Relaxed surfaces of BaGd7HfSc7O16 (Cm)

Miller indices refer to the conventional cell with roughly a = 12.7 Å, b = 14.7 Å, c = 6.5 Å, beta = 109.0°. A slab's termination, or an adsorbate's site, needn't be the most stable one. Unless it was free, the lattice is the bulk crystal's, which may come from another functional.

A (110) slab (2 Ba, 14 Gd, 2 Hf, 32 O and 14 Sc atoms, net moment 14.6 μB), relaxed in r2SCAN with the first 34 atoms held:
64
Lattice="6.5143 0 0 2.0492 9.4646 0 0 0 34.1831" pbc="T T F"
O 0.688 1.98 12.426
O 4.439 8.968 12.565
Gd 2.005 3.818 13.043
Sc 6.341 8.569 13.071
O 8.238 8.121 13.55
O 3.374 5.596 13.724
Gd 1.04 0.461 14.176
Sc 5.278 5.154 14.234
O 7.202 4.786 14.723
O 2.38 2.332 14.858
Hf 4.299 1.955 15.319
Gd 2.026 6.614 15.355
O 6.227 1.65 15.691
O 3.484 8.352 15.797
Sc 5.322 7.983 16.457
Gd 1.04 3.37 16.558
O 7.14 7.398 17.005
O 2.39 5.139 17.178
Sc 4.291 4.721 17.67
Ba 2.079 9.458 17.715
O 6.189 4.34 18.204
O 1.435 2.092 18.421
Sc 3.273 1.518 18.912
Gd 7.562 6.121 18.882
O 5.09 1.096 19.594
O 2.355 7.815 19.722
Gd 6.491 2.868 20.037
Sc 4.28 7.524 20.078
O 6.197 7.147 20.538
O 1.325 4.669 20.713
Sc 3.229 4.255 21.247
Gd 7.562 8.973 21.217
O 5.153 3.849 21.705
O 0.34 1.372 21.843
Ba 4.217 7.654 8.232
Sc 6.513 2.968 8.688
O 1.782 2.646 9.126
O 5.532 9.369 9.281
Gd 3.273 4.193 9.831
Sc 7.37 9.178 9.855
O 2.752 8.62 10.128
O 5.618 3.704 10.252
O 4.4 6.153 10.275
Gd 2.093 0.94 10.714
Sc 6.296 5.604 10.774
O 1.77 5.239 11.196
O 3.349 2.77 11.509
Sc 5.323 2.406 11.926
Gd 3.097 7.134 11.895
Gd 6.492 5.681 22.295
Sc 2.19 0.964 22.472
O 4.167 0.524 22.788
O 7.809 7.554 23.108
Gd 5.421 2.32 23.444
Sc 3.25 7.156 23.587
O 6.782 4.183 24.116
O 5.201 6.55 24.111
O 3.984 9.05 24.125
Hf 2.207 3.641 24.463
Gd 6.338 8.578 24.501
O 4.113 3.505 25.016
O 5.757 0.698 25.117
Sc 1.052 0.585 25.581
Gd 5.443 5.055 25.646

A (010) slab (2 Ba, 14 Gd, 2 Hf, 32 O and 14 Sc atoms, net moment 14 μB), relaxed in r2SCAN:
64
Lattice="6.5143 0 0 -2.4158 11.9912 0 0 0 30.5145" pbc="T T F"
Gd 0.047 0.174 7.946
O 6.033 2.206 7.966
O 2.516 3.254 7.987
Sc 4.313 3.106 8.393
O 2.658 11.187 9.243
O 1.506 0.657 9.415
Gd 1.067 3.174 9.538
Sc 3.371 0.151 9.832
O 0.598 5.329 9.944
O 3.478 6.789 9.943
Gd 3.051 8.89 9.916
Sc 5.256 5.898 10.046
Gd 2.021 5.988 11.541
Ba 0.033 0.039 11.572
O -0.281 2.597 11.59
Hf 4.296 3.043 11.634
O 2.379 3.672 11.591
O 1.7 8.375 11.603
O 4.354 9.43 11.576
Sc -0.22 8.944 11.69
Gd 1.028 3.041 13.421
O 0.687 5.356 13.426
Sc 5.278 5.968 13.427
O 3.377 6.648 13.43
Sc 3.28 0.048 13.474
Gd 3.082 8.974 13.498
O 1.428 0.77 13.623
O 2.687 11.24 13.612
Sc 4.277 3.011 15.222
O 2.38 3.664 15.229
Gd 2.033 6.012 15.228
Gd 6.498 0.017 15.286
O -0.335 2.369 15.253
O 1.714 8.364 15.261
Sc -0.188 9.006 15.292
O 4.429 9.66 15.285
O 0.638 5.245 16.903
O 3.477 6.766 16.891
Gd 1.033 2.979 17.016
Sc -1.185 6.043 17.041
O 1.327 0.653 17.085
Gd 3.078 9.036 17.093
O 2.737 11.351 17.088
Sc 0.813 11.964 17.087
Sc 4.246 2.949 18.825
O -0.349 2.38 18.911
O 2.305 3.435 18.938
Ba 2.083 6.034 18.942
O 1.768 8.593 18.924
Hf -0.169 9.039 18.881
O 4.428 9.668 18.924
Gd 4.07 11.983 18.973
Sc 0.791 11.893 20.469
O 1.428 0.793 20.571
Gd 1.001 2.894 20.599
O 2.647 11.324 20.57
Sc -1.094 6.146 20.682
Gd 3.117 9.17 20.977
O 3.555 6.653 21.099
O 0.609 5.191 21.272
Sc -0.152 9.102 22.121
O 1.568 8.202 22.548
O 4.565 9.25 22.528
Gd 2.096 6.169 22.568

A (100) slab (2 Ba, 14 Gd, 2 Hf, 32 O and 14 Sc atoms, net moment 13.3 μB), relaxed in r2SCAN with the first 32 atoms held:
64
Lattice="6.5143 0 0 0 14.6467 0 0 0 26.243" pbc="T T F"
O 1.435 2.071 10.809
O 1.435 12.576 10.809
O 1.325 5.517 10.951
O 1.325 9.13 10.951
Ba 0.03 0 11.592
Sc 3.273 1.938 11.553
Gd 6.491 3.696 11.568
Sc 3.229 5.535 11.626
Gd 6.47 7.323 11.55
Sc 3.229 9.111 11.626
Gd 6.491 10.951 11.568
Sc 3.273 12.709 11.553
O 5.153 5.51 12.237
O 5.153 9.136 12.237
O 5.09 2.044 12.347
O 5.09 12.603 12.347
O 0.34 3.682 13.913
O 0.33 7.323 13.896
O 0.34 10.965 13.913
O 0.306 0 14.185
Hf 2.25 7.323 14.491
Sc 2.23 0 14.646
Gd 5.513 1.843 14.609
Sc 2.242 3.694 14.558
Gd 5.505 5.444 14.554
Gd 5.505 9.203 14.554
Sc 2.242 10.953 14.558
Gd 5.513 12.804 14.609
O 4.178 7.323 14.973
O 4.148 0 15.24
O 4.14 3.651 15.212
O 4.14 10.996 15.212
O 2.424 3.669 8.032
O 2.424 10.978 8.032
O 2.465 0 8.06
O 2.432 7.323 8.07
Gd 1.188 1.895 8.637
Gd 1.188 12.752 8.637
O 6.181 0 8.717
Gd 1.242 5.502 8.712
Gd 1.242 9.145 8.712
Sc 4.229 3.647 8.849
Sc 4.229 11 8.849
Sc 4.237 7.323 8.859
Hf 4.195 0 8.951
O 6.229 3.697 9.084
O 6.241 7.323 9.149
O 6.229 10.95 9.084
O 5.868 5.252 16.946
O 5.868 9.394 16.946
O 5.806 1.817 17.021
O 5.806 12.829 17.021
Sc 1.319 5.49 17.162
Sc 1.319 9.157 17.162
Sc 1.288 1.706 17.328
Sc 1.288 12.941 17.328
Gd 4.285 3.604 17.442
Gd 4.285 11.042 17.442
Gd 4.324 0 17.475
Ba 4.429 7.323 17.885
O 3.088 1.786 18.106
O 2.957 5.208 18.149
O 2.957 9.439 18.149
O 3.088 12.861 18.106

A (24-1) slab (4 Ba, 28 Gd, 4 Hf, 64 O and 28 Sc atoms, net moment 27.9 μB), relaxed in r2SCAN with the first 64 atoms held:
128
Lattice="12.7637 0 0 -0.3587 14.9468 0 0 0 26.327" pbc="T T F"
O 10.25 0.177 10.899
O 1.018 2.296 10.917
O 4.042 3.968 10.976
O 7.147 5.831 11.01
O 10.363 7.705 11.016
O 0.686 9.548 11.028
O 6.991 13.305 11.043
O 3.874 11.394 11.292
Sc 9.442 1.853 11.599
Gd 6.282 3.712 11.635
Sc -0.057 3.789 11.645
Sc 3.071 5.624 11.606
Gd 9.208 13.066 11.645
Ba 12.749 0.026 11.679
Gd 3.151 1.906 11.679
Gd 9.43 5.643 11.66
Gd -0.164 7.422 11.659
Sc 6.167 7.461 11.655
Gd 2.972 9.33 11.725
Sc 9.413 9.362 11.676
Hf 12.441 11.148 11.708
Gd 6.141 11.186 11.691
Sc 6.025 14.935 11.707
Sc 2.914 13.066 11.774
O 8.536 3.554 12.076
O 5.393 1.624 12.321
O 11.7 5.388 12.324
O 2.082 7.24 12.302
O 5.227 9.097 12.339
O 8.395 10.977 12.332
O 11.374 12.661 12.43
O 2.129 14.77 12.425
O 5.879 3.964 13.897
O 9.411 6.083 13.916
O 2.98 2.145 14.042
O 12.436 7.755 13.974
O 2.777 9.618 14.008
O 5.992 11.493 14.014
O 9.079 13.335 14.026
O 12.626 0.234 14.291
Gd 5.196 1.906 14.643
Sc 5.072 5.64 14.597
Gd 1.911 7.499 14.634
Sc 8.336 7.576 14.644
Sc 11.465 9.411 14.605
Gd 2.129 0.026 14.689
Sc 2.013 3.775 14.706
Ba 8.378 3.813 14.678
Gd 11.544 5.693 14.678
Gd 5.059 9.43 14.658
Sc 1.797 11.248 14.653
Gd 8.229 11.209 14.658
Sc 5.042 13.149 14.675
Gd 11.365 13.118 14.724
Hf 8.071 14.935 14.706
Sc 11.666 1.906 14.773
O 4.165 7.341 15.075
O 1.023 5.411 15.32
O 7.329 9.175 15.323
O 10.475 11.027 15.301
O 0.856 12.884 15.338
O 4.024 14.764 15.33
O 7.362 1.501 15.428
O 10.881 3.61 15.423
O 8.416 0.228 8.116
O 1.921 3.923 8.122
O 1.42 11.356 8.072
O 5.053 13.523 8.069
O 11.524 2.112 8.2
O 5.062 5.799 8.163
O 8.214 7.661 8.16
O 11.325 9.526 8.196
Ba 3.991 11.201 8.384
Gd 10.585 0.086 8.713
Gd 0.972 1.972 8.723
Gd 4.097 3.794 8.762
Gd 7.26 5.701 8.79
Gd 10.397 7.556 8.791
Gd 0.75 9.357 8.753
Gd 7.115 13.208 8.8
O -0.203 14.659 8.844
Sc 7.473 1.779 8.892
Sc 1.089 5.573 8.864
Sc 10.57 3.63 8.968
Hf 4.041 7.26 9.043
Sc 7.342 9.214 9.01
Sc 0.754 12.907 9.001
Sc 4.015 14.867 8.985
Sc 10.464 11.07 9.057
O 3.314 1.616 9.221
O 6.437 3.484 9.191
O 9.438 12.799 9.213
O 9.571 5.366 9.264
O -0.066 7.181 9.271
O 6.499 10.998 9.284
O 3.001 8.929 9.375
O 1.53 7.735 17.033
O 1.946 0.274 17.075
O 5.084 2.182 17.073
O 5.062 9.835 17.058
O 8.094 11.547 17.065
O 11.214 13.371 17.078
O 11.335 5.918 17.151
Sc 10.459 0.1 17.346
Hf 3.909 3.809 17.316
Sc 0.682 9.507 17.326
Sc 3.905 11.428 17.318
Sc 7.087 13.287 17.32
Sc 7.271 5.801 17.429
Sc 10.345 7.652 17.356
Sc 1.075 2.051 17.491
O 8.238 4.056 17.533
Gd 0.86 5.553 17.537
Gd 10.405 11.175 17.543
Gd 7.406 1.836 17.643
Gd 10.583 3.662 17.62
Gd 7.288 9.347 17.552
Gd 0.783 13.038 17.562
Gd 3.915 14.91 17.581
Ba 4.05 7.531 17.918
O 9.61 1.658 18.152
O -0.023 3.552 18.202
O 9.484 9.217 18.166
O -0.183 11.068 18.169
O 2.968 12.941 18.17
O 6.113 14.797 18.177
O 2.955 5.213 18.267
O 6.609 7.378 18.311
